Relaxed point defects in SiO2 (P41212)

Each is one defect in a periodic cell, named by the atoms that it adds and removes. Nearby atoms may have rearranged, and its site needn't be the most stable one. Unless it was free, the lattice is the bulk crystal's, which may come from another functional.

One interstitial Li atom (LiO32Si16, charge -1), relaxed in r2SCAN:
49
Lattice="4.984 4.984 -6.9257 4.984 -4.984 -6.9257 -4.984 4.984 -6.9257" pbc="T T T"
O 5.499 3.681 -17.737
Si 3.977 3.92 -17.251
O 3.726 5.485 -16.924
O 3.729 3.099 -15.835
Si 8.386 1.432 -15.591
Si 3.517 1.508 -15.442
O 1.929 6.484 -15.23
O 6.872 1.196 -15.075
O 1.965 1.274 -15.066
O 4.443 1.289 -14.116
Si 0.982 6.006 -13.999
Si 0.941 0.983 -13.839
Li 3.935 4 -13.848
Si 6.001 0.969 -13.733
O 1.394 4.474 -13.591
O 1.188 6.907 -12.676
O 1.223 2.018 -12.619
O 6.46 1.947 -12.522
Si 1.534 3.555 -12.245
Si 1.445 8.399 -12.116
O 3.133 3.704 -11.852
O 2.999 -1.461 -11.682
O 7.967 -1.552 -11.503
O 0.625 4.036 -11.009
O 5.467 -1.307 -10.781
O 5.532 3.726 -10.774
Si 3.912 -1.09 -10.4
Si 3.963 3.951 -10.439
Si -0.882 4.11 -10.413
O 3.671 0.459 -10.011
O 3.709 5.467 -9.944
O -1.045 5.589 -9.779
O 3.494 2.951 -9.26
O -1.076 3.015 -9.226
O 3.54 -2.01 -9.126
Si -1.507 1.53 -8.774
Si 3.393 1.422 -8.747
O 1.89 1.176 -8.189
O -0.638 0.984 -7.479
O 4.424 1.107 -7.54
O 4.409 -3.845 -7.436
Si 0.916 0.93 -6.939
O 0.961 -0.617 -6.386
O -3.851 4.462 -6.376
O 1.189 4.43 -6.312
O 1.176 1.901 -5.69
Si 1.534 -1.497 -5.112
Si 1.457 3.386 -5.109
O 3.042 -1.085 -4.704

One interstitial Li atom (LiO80Si40, charge +1), loosely relaxed in r2SCAN:
121
Lattice="4.984 9.968 -6.9257 4.984 9.968 6.9257 9.968 -4.984 -6.9257" pbc="T T T"
O 13.051 3.651 -11.612
Si 14.041 4.023 -10.394
O 13.79 5.538 -9.922
O 13.728 8.024 -9.206
O 13.808 3.058 -9.109
O 8.767 8.069 -9.134
Si 8.508 6.544 -8.666
Si 13.47 6.52 -8.683
O 11.947 1.412 -8.223
O 11.938 6.34 -8.207
O 16.909 11.211 -8.179
O 9.446 1.181 -7.475
O 9.457 6.168 -7.421
O 14.404 6.196 -7.41
O 14.432 11.118 -7.379
Si 10.968 1.038 -6.992
Si 10.986 5.98 -6.95
Si 15.964 10.939 -6.901
Si 11.002 10.967 -6.869
O 11.291 -0.502 -6.573
O 11.199 4.451 -6.478
O 6.234 9.474 -6.465
O 11.104 9.436 -6.409
O 16.2 9.434 -6.377
O 6.251 1.98 -5.708
O 11.253 1.959 -5.706
O 11.281 6.93 -5.682
O 6.23 6.972 -5.711
O 16.287 11.948 -5.685
O 11.369 11.919 -5.616
Si 11.494 -1.445 -5.269
Si 6.503 3.49 -5.206
Si 11.477 3.485 -5.215
Si 11.469 8.446 -5.179
Si 6.527 8.477 -5.228
Si 16.512 13.466 -5.197
Si 16.457 8.428 -5.147
Si 11.507 13.443 -5.125
O 8.054 -1.252 -4.763
O 8.066 8.595 -4.763
O 8.021 3.634 -4.689
O 13.006 3.651 -4.731
O 13.003 8.663 -4.739
O 13.024 13.77 -4.744
O 5.545 -1.084 -4.024
O 10.56 -1.059 -4.025
O 10.514 3.795 -3.961
O 5.596 8.839 -3.962
O 15.535 13.818 -3.961
O 5.531 3.809 -3.948
O 10.523 8.733 -3.902
O 15.482 8.762 -3.91
O 10.519 13.721 -3.881
Si 9.019 -0.94 -3.51
Si 8.996 3.976 -3.452
Si 13.939 3.984 -3.457
Si 8.98 8.933 -3.476
Si 13.947 8.993 -3.474
Si 8.964 13.959 -3.513
Si 14.016 14.036 -3.484
Si 4.025 4.014 -3.435
O 8.79 0.563 -2.979
O 8.778 5.503 -2.979
O 13.743 5.519 -3.006
O 3.796 5.554 -3.016
O 8.738 10.464 -3.031
O 13.741 10.53 -3.036
O 8.734 15.481 -3.05
O 13.798 15.557 -3.005
O 3.91 0.61 -2.922
O 8.505 12.96 -2.345
O 13.694 13.034 -2.264
O 8.699 3.03 -2.174
O 13.596 3.016 -2.213
O 8.617 7.99 -2.214
O 13.619 8.034 -2.221
O 3.785 3.142 -2.055
Si 3.509 6.534 -1.769
Si 13.442 6.5 -1.76
Si 8.418 11.443 -1.79
Si 13.457 11.512 -1.79
Si 8.448 16.429 -1.764
Si 8.493 1.502 -1.703
Si 3.547 1.557 -1.682
Si 8.476 6.462 -1.724
O 11.924 6.297 -1.269
O 11.934 11.37 -1.296
O 11.96 16.331 -1.268
O 6.963 1.301 -1.212
O 2.014 1.368 -1.245
O 6.953 6.211 -1.214
O 6.923 11.21 -1.243
O 9.444 11.205 -0.571
O 9.461 16.078 -0.563
O 4.426 6.034 -0.496
O 9.444 6.163 -0.47
O 14.445 6.182 -0.532
O 4.486 1.352 -0.375
Si 10.962 11.006 -0.063
Si 1.006 1.017 -0.025
Li 4.027 3.992 0.003
Si 5.98 5.969 0.031
Si 10.981 5.994 0
Si 5.948 10.939 0.011
Si 10.979 15.956 -0.04
O 11.207 9.477 0.398
O 11.231 4.48 0.487
O 6.113 9.412 0.51
O 11.222 14.449 0.474
O 6.002 4.413 0.553
O 1.298 2.011 1.219
O 11.292 6.994 1.227
O 6.302 6.943 1.263
O 6.278 11.902 1.262
Si 11.51 8.528 1.67
Si 6.476 8.482 1.772
O 3.122 3.733 2.026
O 7.988 8.748 2.266
O 8.002 13.531 2.33
O 5.507 8.74 3.03
Si 9.033 9.05 3.464
